Relaxed structures from a DFT study of one Pd atom on free-standing pristine monolayer 1H-WSe2, at 2% biaxial tension

They can include metastable forms and reference structures, such as a clean host or a free molecule. Learned potentials proposed many of the starting structures, and made any amorphous part.

A slab (PdSe54W27), relaxed in r2SCAN+rVV10:
82
Lattice="15.1432 8.743 0 -15.1432 8.743 0 0 0 17" pbc="T T F"
Se -6.728 3.888 6.198
Se -3.363 3.884 6.219
Se 3.361 3.884 6.22
Se 6.726 3.888 6.198
Se -11.783 6.803 6.207
Se -8.417 6.802 6.196
Se -5.049 6.796 6.198
Se -1.683 6.795 6.207
Se 1.681 6.795 6.207
Se 5.046 6.796 6.199
Se 8.415 6.802 6.197
Se 11.781 6.803 6.206
Se -10.101 9.716 6.206
Se -6.731 9.713 6.191
Se -3.365 9.715 6.191
Se -0.001 9.711 6.197
Se 3.363 9.715 6.191
Se 6.729 9.713 6.191
Se 10.098 9.717 6.206
Se -5.05 12.629 6.191
Se -1.68 12.631 6.199
Se 1.678 12.631 6.198
Se 5.047 12.629 6.191
Se -0.001 15.547 6.22
Se -1.655 0.988 6.291
Se 1.652 0.988 6.291
Se -0.001 3.852 6.291
W -8.415 4.857 7.837
W 8.412 4.856 7.837
W -10.093 7.769 7.848
W -6.731 7.772 7.837
W -3.369 7.779 7.84
W -0.001 7.775 7.848
W 3.367 7.779 7.84
W 6.729 7.773 7.837
W 10.091 7.769 7.848
W -8.406 10.685 7.839
W -5.048 10.686 7.833
W -1.685 10.686 7.837
W 1.682 10.686 7.837
W 5.047 10.686 7.832
W 8.403 10.685 7.84
W -3.371 13.594 7.84
W 3.368 13.594 7.84
W -5.052 4.859 7.851
W -1.705 4.877 7.873
W 1.702 4.877 7.873
W 5.05 4.859 7.851
W -11.751 10.693 7.872
W 11.749 10.694 7.872
W -0.001 13.596 7.851
W -1.691 16.487 7.873
W 1.689 16.487 7.873
W -0.001 1.943 7.974
Se -3.383 3.895 9.511
Se 3.381 3.895 9.511
Se -8.408 6.796 9.483
Se -5.053 6.808 9.484
Se -1.696 6.831 9.497
Se 1.694 6.831 9.498
Se 5.051 6.807 9.485
Se 8.406 6.796 9.483
Se -10.063 9.709 9.497
Se -6.724 9.714 9.48
Se -3.37 9.721 9.48
Se -0.001 9.721 9.483
Se 3.368 9.721 9.48
Se 6.722 9.714 9.48
Se 10.061 9.709 9.497
Se -8.405 12.628 9.485
Se -5.052 12.623 9.48
Se -1.688 12.622 9.485
Se 1.686 12.621 9.485
Se 5.05 12.623 9.48
Se 8.403 12.628 9.485
Se -3.387 15.517 9.498
Se -0.001 15.524 9.511
Se 3.385 15.517 9.497
Se -0.001 4.033 9.568
Se -13.333 9.64 9.568
Se 13.331 9.641 9.567
Pd 0 1.942 10.809

A slab (PdSe54W27), relaxed in r2SCAN+rVV10:
82
Lattice="15.1432 8.743 0 -15.1432 8.743 0 0 0 17" pbc="T T F"
Se -1.682 0.972 5.742
Se -6.731 3.887 5.748
Se -3.368 3.898 5.733
Se 0.003 3.898 5.734
Se 3.367 3.887 5.748
Se 6.73 3.886 5.749
Se -11.775 6.799 5.749
Se -8.412 6.8 5.749
Se -5.048 6.804 5.747
Se -1.682 6.803 5.749
Se 1.684 6.804 5.748
Se 5.048 6.8 5.749
Se 8.411 6.799 5.748
Se -13.449 9.712 5.734
Se -10.091 9.714 5.748
Se -3.365 9.715 5.749
Se 0 9.715 5.749
Se 6.727 9.714 5.747
Se 10.085 9.712 5.733
Se -5.05 12.626 5.748
Se -1.682 12.628 5.748
Se 1.686 12.626 5.748
Se 5.049 12.629 5.749
Se -3.373 15.535 5.734
Se 0.009 15.535 5.734
Se -6.73 9.715 5.75
Se 3.366 9.715 5.75
W -3.381 1.953 7.367
W 0.017 1.953 7.368
W -8.413 4.858 7.391
W -5.044 4.86 7.387
W -1.682 4.854 7.385
W 1.68 4.86 7.388
W 5.049 4.858 7.392
W 8.413 4.856 7.391
W -13.464 7.774 7.385
W -10.094 7.772 7.391
W -6.73 7.772 7.392
W -3.366 7.773 7.391
W 0.001 7.773 7.391
W 3.366 7.772 7.393
W 6.73 7.772 7.391
W 10.1 7.774 7.385
W -11.777 10.683 7.388
W -8.412 10.687 7.393
W -5.047 10.686 7.393
W -1.682 10.686 7.392
W 1.683 10.686 7.393
W 5.048 10.687 7.392
W 8.413 10.683 7.387
W -3.368 13.602 7.387
W 0.004 13.602 7.388
W 3.366 13.599 7.391
W -1.682 16.495 7.368
Se -1.682 0.972 8.988
Se 1.675 0.975 9.027
Se -6.727 3.884 9.03
Se -3.364 3.877 9.027
Se 0 3.877 9.027
Se 3.363 3.884 9.03
Se 6.73 3.887 9.036
Se -11.782 6.803 9.031
Se -8.413 6.8 9.035
Se -5.047 6.799 9.034
Se -1.682 6.795 9.031
Se 1.682 6.799 9.034
Se 5.049 6.8 9.035
Se 8.418 6.803 9.031
Se 11.786 6.806 9.027
Se -10.096 9.715 9.034
Se -6.73 9.715 9.035
Se -3.364 9.715 9.035
Se 0 9.715 9.035
Se 3.366 9.715 9.035
Se 6.732 9.715 9.034
Se 10.104 9.719 9.027
Se -5.047 12.63 9.034
Se -1.682 12.633 9.03
Se 1.682 12.63 9.034
Se 5.049 12.63 9.035
Se -0.006 15.548 9.027
Pd -1.674 0.975 11.267

A slab (PdSe54W27), relaxed in r2SCAN+rVV10:
82
Lattice="15.1432 8.743 0 -15.1432 8.743 0 0 0 17" pbc="T T F"
Se -3.367 3.887 6.046
Se 3.371 3.887 6.046
Se -8.413 6.797 6.05
Se -5.048 6.798 6.047
Se -1.68 6.792 6.05
Se 1.685 6.792 6.05
Se 5.052 6.797 6.047
Se 8.418 6.797 6.05
Se -10.086 9.71 6.046
Se -6.725 9.711 6.047
Se -3.364 9.706 6.047
Se 0.002 9.706 6.048
Se 3.368 9.706 6.047
Se 6.73 9.711 6.047
Se 10.091 9.71 6.045
Se -8.407 12.626 6.048
Se -5.043 12.626 6.05
Se -1.684 12.618 6.045
Se 1.688 12.618 6.045
Se 5.047 12.626 6.05
Se 8.412 12.626 6.048
Se 0.002 3.877 6.054
Se -13.455 9.712 6.065
Se 13.459 9.712 6.065
Se -3.36 15.54 6.054
Se 0.002 15.534 6.065
Se 3.364 15.54 6.054
W 0.002 1.942 7.702
W -5.048 4.857 7.69
W -1.681 4.851 7.694
W 1.685 4.851 7.694
W 5.053 4.857 7.69
W -10.095 7.768 7.694
W -6.729 7.769 7.691
W -3.364 7.765 7.691
W 0.002 7.764 7.692
W 3.369 7.765 7.691
W 6.733 7.769 7.691
W 10.099 7.768 7.694
W -11.758 10.692 7.686
W -8.406 10.682 7.69
W -5.044 10.681 7.691
W -1.682 10.676 7.69
W 1.687 10.676 7.69
W 5.048 10.681 7.691
W 8.41 10.682 7.69
W 11.762 10.692 7.686
W -6.726 13.597 7.692
W -3.361 13.596 7.694
W 0.002 13.574 7.686
W 3.366 13.596 7.694
W 6.73 13.597 7.692
W -1.684 16.508 7.702
W 1.688 16.508 7.702
Se -3.369 3.885 9.334
Se 0.002 3.882 9.342
Se 3.374 3.885 9.334
Se -8.411 6.796 9.335
Se -5.048 6.797 9.334
Se -1.681 6.795 9.335
Se 1.686 6.795 9.335
Se 5.052 6.797 9.335
Se 8.416 6.796 9.335
Se -10.087 9.713 9.334
Se -6.726 9.711 9.335
Se -3.363 9.707 9.334
Se 0.002 9.707 9.333
Se 3.368 9.707 9.334
Se 6.73 9.711 9.334
Se 10.091 9.713 9.334
Se -8.408 12.625 9.333
Se -5.044 12.624 9.335
Se -1.681 12.617 9.334
Se 1.685 12.617 9.334
Se 5.049 12.624 9.335
Se 8.413 12.625 9.333
Se -3.364 15.538 9.342
Se 3.368 15.538 9.342
Se -13.451 9.714 9.357
Se 13.455 9.714 9.356
Se 0.002 15.529 9.356
Pd 0.002 17.481 10.955

A slab (PdSe54W27), relaxed in r2SCAN+rVV10:
82
Lattice="15.1432 8.743 0 -15.1432 8.743 0 0 0 17" pbc="T T F"
Se 1.681 1.159 6.839
Se -0.03 3.993 6.819
Se 3.341 4.08 6.766
Se -11.539 6.696 6.829
Se -8.171 6.656 6.753
Se 11.577 6.716 6.806
Se -1.68 6.84 6.846
Se 8.321 6.755 6.845
Se -3.405 9.7 6.847
Se 6.732 9.688 6.845
Se 8.489 12.546 6.849
Se -1.799 12.579 6.846
Se 5.138 12.57 6.846
Se -0.287 15.412 6.831
Se 6.663 3.846 6.857
Se -3.345 3.873 6.857
Se -4.978 6.767 6.85
Se 5.015 6.844 6.851
Se 1.65 6.879 6.856
Se -10.179 9.624 6.924
Se -6.766 9.674 6.855
Se 10.075 9.659 6.854
Se 13.398 9.7 6.887
Se -0.02 9.763 6.855
Se 3.349 9.752 6.856
Se -5.143 12.575 6.856
Se 1.666 12.688 6.882
W -0.073 2.136 8.5
W 3.328 2.325 8.5
W -8.294 4.791 8.5
W -5.007 4.825 8.5
W 8.325 4.821 8.5
W -1.68 4.909 8.5
W 1.657 4.937 8.5
W 5.007 4.906 8.5
W -9.696 7.474 8.5
W -6.658 7.713 8.5
W 9.988 7.703 8.5
W 13.158 7.654 8.5
W -3.349 7.774 8.5
W -0.027 7.83 8.5
W 3.34 7.82 8.5
W 6.693 7.769 8.5
W -12.028 8.504 8.5
W -8.445 10.645 8.5
W -5.099 10.639 8.5
W 8.421 10.625 8.5
W -1.744 10.671 8.5
W 1.669 10.729 8.5
W 5.073 10.661 8.5
W 11.74 10.67 8.5
W -0.137 13.524 8.5
W 3.48 13.519 8.5
W -3.486 13.561 8.5
Pd 0.614 16.99 8.499
Se 6.663 3.846 10.143
Se -3.345 3.873 10.143
Se -4.978 6.767 10.149
Se 5.015 6.844 10.149
Se 1.65 6.879 10.143
Se -10.179 9.624 10.076
Se -6.766 9.674 10.145
Se 10.075 9.659 10.145
Se 13.398 9.7 10.113
Se -0.02 9.763 10.144
Se 3.349 9.752 10.144
Se -5.143 12.576 10.143
Se 1.666 12.688 10.118
Se 1.681 1.159 10.16
Se -0.03 3.993 10.18
Se 3.341 4.08 10.234
Se -11.54 6.696 10.17
Se -8.171 6.656 10.248
Se 11.577 6.716 10.193
Se -1.68 6.84 10.154
Se 8.321 6.755 10.155
Se -3.405 9.7 10.153
Se 6.731 9.688 10.155
Se 8.489 12.546 10.151
Se -1.799 12.579 10.153
Se 5.138 12.57 10.154
Se -0.287 15.412 10.169

A slab (PdSe54W27), relaxed in r2SCAN+rVV10:
82
Lattice="15.1432 8.743 0 -15.1432 8.743 0 0 0 17" pbc="T T F"
Se 1.648 1.239 6.523
Se 3.351 4.15 6.493
Se -8.191 6.656 6.493
Se 3.579 15.38 6.522
Se 6.692 3.886 6.606
Se -0.03 4.001 6.621
Se -4.981 6.748 6.632
Se 1.647 6.917 6.644
Se 5.035 6.885 6.632
Se -10.175 9.669 6.579
Se -6.75 9.682 6.606
Se 5.132 12.546 6.621
Se 8.496 12.54 6.644
Se -3.323 3.826 6.679
Se -1.683 6.835 6.652
Se 8.387 6.778 6.659
Se -3.398 9.704 6.659
Se 6.76 9.698 6.652
Se 10.138 9.664 6.692
Se -0.023 9.778 6.691
Se 3.334 9.782 6.679
Se -5.097 12.601 6.674
Se 13.487 9.578 6.81
Se -1.749 12.618 6.776
Se 1.577 12.72 6.81
Se -3.408 15.492 6.776
Se -0.104 15.484 6.932
W -12.117 8.548 8.083
W 3.296 2.35 8.173
W 5.018 4.923 8.25
W -9.778 7.509 8.173
W -6.689 7.714 8.249
W -8.462 10.658 8.211
W -0.035 2.118 8.293
W -5.005 4.813 8.294
W 8.34 4.824 8.291
W -1.679 4.903 8.306
W 1.677 4.969 8.267
W 10.02 7.735 8.348
W -3.368 7.76 8.295
W -0.031 7.828 8.312
W 3.348 7.832 8.294
W 6.719 7.776 8.295
W -5.114 10.64 8.291
W -1.753 10.64 8.347
W 8.446 10.632 8.312
W 5.088 10.667 8.306
W 3.498 13.483 8.292
W 6.823 13.54 8.266
W 11.792 10.646 8.361
W 1.654 10.718 8.36
W -3.485 13.532 8.391
W -0.19 13.559 8.546
W -1.813 16.371 8.546
Pd 1.043 16.146 9.013
Se -10.244 9.629 9.724
Se 1.677 1.117 9.872
Se -5.027 6.766 9.925
Se 5.028 6.837 9.925
Se 1.665 6.878 9.938
Se -6.823 9.668 9.891
Se -8.5 12.572 9.891
Se 8.47 12.576 9.938
Se 3.488 15.467 9.872
Se -1.653 0.98 10.01
Se -3.338 3.883 9.961
Se 0.008 4.005 9.96
Se 3.35 4.064 9.963
Se -8.267 6.699 9.963
Se 8.323 6.75 9.96
Se -1.696 6.83 9.956
Se -3.454 9.663 9.959
Se -0.028 9.728 9.989
Se 3.375 9.741 9.961
Se 6.749 9.689 9.956
Se 10.092 9.684 9.989
Se -5.191 12.547 9.972
Se 5.154 12.578 9.959
Se 1.704 12.652 10.009
Se 11.536 6.709 10.064
Se -1.883 12.465 10.064
Se -0.584 15.206 10.507

A slab (PdSe54W27), relaxed in r2SCAN+rVV10:
82
Lattice="15.1432 8.743 0 -15.1432 8.743 0 0 0 17" pbc="T T F"
Se -3.38 3.889 6.201
Se -0.017 3.892 6.209
Se 3.346 3.89 6.211
Se 6.709 3.886 6.202
Se -8.434 6.808 6.208
Se -5.064 6.805 6.193
Se -1.696 6.811 6.194
Se 1.667 6.809 6.2
Se 5.029 6.808 6.194
Se 8.393 6.803 6.194
Se 11.761 6.807 6.209
Se -10.119 9.719 6.222
Se -6.753 9.721 6.201
Se -3.384 9.721 6.193
Se -0.013 9.727 6.202
Se 3.346 9.727 6.201
Se 6.715 9.721 6.193
Se 10.082 9.72 6.201
Se 13.445 9.719 6.222
Se -5.065 12.634 6.2
Se -1.698 12.638 6.21
Se 1.665 12.642 6.222
Se 5.028 12.639 6.209
Se 8.396 12.636 6.199
Se -13.481 9.689 6.293
Se 0.008 15.567 6.293
Se 3.317 15.568 6.294
W -5.063 4.864 7.84
W -1.703 4.874 7.843
W 5.033 4.872 7.843
W 8.392 4.861 7.841
W -6.74 7.775 7.842
W -3.382 7.778 7.836
W -0.016 7.782 7.841
W 3.35 7.782 7.841
W 6.712 7.779 7.836
W 10.067 7.775 7.843
W -5.066 10.688 7.84
W -1.705 10.687 7.843
W 5.037 10.688 7.842
W 8.396 10.691 7.84
W 6.719 13.604 7.849
W -0.04 1.973 7.874
W 3.366 1.97 7.875
W 1.665 4.873 7.851
W -10.084 7.785 7.874
W 13.411 7.785 7.874
W -8.429 10.692 7.854
W 1.666 10.692 7.855
W 11.756 10.695 7.854
W -3.39 13.603 7.851
W -0.026 13.58 7.876
W 3.356 13.579 7.874
W 1.661 16.523 7.974
Se -3.385 3.9 9.488
Se -0.03 3.927 9.5
Se 3.358 3.924 9.5
Se 6.714 3.897 9.488
Se -8.397 6.801 9.499
Se -5.057 6.806 9.482
Se -1.702 6.816 9.483
Se 1.667 6.818 9.487
Se 5.034 6.814 9.483
Se 8.386 6.804 9.483
Se 11.724 6.8 9.5
Se -10.099 9.729 9.514
Se -6.741 9.718 9.487
Se -3.386 9.714 9.483
Se -0.021 9.718 9.489
Se 3.354 9.717 9.488
Se 6.718 9.716 9.483
Se 10.069 9.719 9.488
Se 13.426 9.731 9.513
Se -5.074 12.628 9.486
Se -1.723 12.61 9.5
Se 1.665 12.62 9.515
Se 5.053 12.61 9.5
Se 8.404 12.631 9.485
Se 1.661 1.129 9.57
Se -0.15 15.477 9.57
Se 3.475 15.476 9.568
Pd 1.661 16.523 10.807

A slab (PdSe54W27), relaxed in r2SCAN+rVV10:
82
Lattice="15.1432 8.743 0 -15.1432 8.743 0 0 0 17" pbc="T T F"
Se 3.38 4.128 6.616
Se -8.262 6.657 6.631
Se 1.72 1.261 6.724
Se -3.342 3.812 6.74
Se -0.014 3.98 6.69
Se -5.021 6.737 6.709
Se -1.699 6.806 6.71
Se 8.388 6.767 6.729
Se 1.659 6.89 6.7
Se 5.058 6.871 6.697
Se -6.788 9.657 6.708
Se -3.421 9.681 6.696
Se -0.035 9.743 6.726
Se 6.759 9.708 6.714
Se 3.361 9.753 6.728
Se 8.469 12.544 6.729
Se -8.45 12.594 6.704
Se -5.103 12.572 6.737
Se 5.078 12.588 6.74
Se -3.459 15.451 6.744
Se -10.218 9.614 6.779
Se 10.133 9.654 6.754
Se -1.738 12.602 6.789
Se 1.64 12.642 6.787
Se 3.456 15.452 6.758
Se 13.509 9.617 6.883
Se 0.038 15.56 7.223
W 3.353 2.369 8.345
W 5.053 4.937 8.343
W -3.384 7.753 8.348
W -8.469 10.641 8.342
W 0.02 2.179 8.431
W -5.013 4.803 8.371
W -1.688 4.873 8.368
W 1.675 4.968 8.354
W -9.814 7.485 8.373
W -6.711 7.697 8.353
W 10.049 7.709 8.404
W -0.028 7.806 8.354
W 3.362 7.812 8.351
W 6.727 7.785 8.36
W -12.165 8.562 8.401
W -5.109 10.613 8.356
W -1.772 10.626 8.371
W 8.443 10.622 8.383
W 11.785 10.637 8.413
W 1.663 10.686 8.387
W 5.087 10.663 8.374
W -3.467 13.539 8.423
W 3.388 13.485 8.414
W 6.807 13.536 8.374
W -6.792 13.553 8.363
W -0.073 13.432 8.525
W -1.945 16.301 8.535
Pd 0.455 17.158 9.156
Se -10.205 9.621 9.92
Se -3.345 3.858 10.029
Se -5.019 6.755 10.002
Se -1.704 6.823 9.999
Se 8.341 6.75 10.018
Se 1.664 6.892 10
Se 5.05 6.86 10.001
Se -6.799 9.658 9.99
Se -3.438 9.657 10.015
Se -0.044 9.711 10.012
Se 3.372 9.719 10.009
Se 6.749 9.692 10.028
Se -5.154 12.534 10.02
Se -8.469 12.584 9.992
Se 5.111 12.57 10.034
Se 8.47 12.555 10.022
Se 3.488 15.45 10.047
Se -0.006 4.061 10.064
Se 3.386 4.144 10.071
Se -8.248 6.667 10.1
Se 10.099 9.661 10.05
Se 13.468 9.672 10.098
Se -1.822 12.479 10.078
Se 1.705 12.559 10.085
Se 1.8 1.385 10.182
Se -3.587 15.404 10.157
Se -0.374 15.167 10.384

A slab (PdSe54W27), relaxed in r2SCAN+rVV10:
82
Lattice="15.1432 8.743 0 -15.1432 8.743 0 0 0 17" pbc="T T F"
Pd 1.677 16.512 6.191
Se 1.676 1.117 7.432
Se -0.135 15.466 7.432
Se 3.487 15.466 7.433
Se -3.376 3.89 7.515
Se -0.019 3.914 7.503
Se 3.371 3.914 7.503
Se 6.728 3.89 7.515
Se -8.386 6.792 7.502
Se -5.047 6.797 7.52
Se -1.692 6.803 7.52
Se 1.676 6.804 7.517
Se 5.045 6.803 7.52
Se 8.399 6.797 7.52
Se 11.738 6.792 7.502
Se -10.086 9.721 7.489
Se -6.728 9.711 7.515
Se -3.375 9.705 7.52
Se -0.011 9.704 7.515
Se 3.364 9.704 7.515
Se 6.728 9.705 7.52
Se 10.081 9.711 7.515
Se 13.438 9.721 7.489
Se -5.06 12.622 7.517
Se -1.71 12.599 7.502
Se 1.676 12.607 7.489
Se 5.062 12.599 7.503
Se 8.413 12.622 7.517
W 1.676 16.512 9.027
W -0.027 1.961 9.128
W 3.38 1.96 9.127
W -10.074 7.776 9.127
W 13.426 7.776 9.127
W -8.416 10.685 9.149
W 1.676 10.679 9.149
W 11.768 10.685 9.149
W -0.013 13.569 9.127
W 3.366 13.569 9.128
W -5.054 4.855 9.163
W -1.693 4.861 9.16
W 1.676 4.859 9.152
W 5.045 4.861 9.16
W 8.406 4.855 9.163
W -6.729 7.768 9.16
W -3.371 7.769 9.167
W -0.007 7.768 9.163
W 3.36 7.768 9.163
W 6.724 7.769 9.167
W 10.081 7.768 9.16
W -5.053 10.682 9.163
W -1.694 10.676 9.16
W 5.046 10.676 9.16
W 8.406 10.682 9.163
W -3.375 13.595 9.152
W 6.728 13.595 9.152
Se -13.467 9.678 10.709
Se 0.022 15.557 10.709
Se 3.33 15.557 10.709
Se -3.371 3.879 10.802
Se -0.006 3.878 10.793
Se 3.359 3.878 10.793
Se -8.423 6.799 10.793
Se -5.054 6.796 10.809
Se -1.688 6.798 10.809
Se 1.676 6.794 10.803
Se 5.041 6.798 10.809
Se 8.407 6.796 10.809
Se 11.776 6.799 10.793
Se -10.105 9.71 10.78
Se -6.74 9.713 10.801
Se -3.373 9.712 10.809
Se -0.003 9.714 10.801
Se 3.356 9.713 10.801
Se 6.725 9.712 10.809
Se 10.093 9.713 10.801
Se 13.458 9.71 10.78
Se -8.419 12.622 10.802
Se -5.051 12.627 10.803
Se -1.685 12.628 10.793
Se 1.676 12.629 10.781
Se 5.038 12.628 10.793
Se 8.404 12.627 10.803
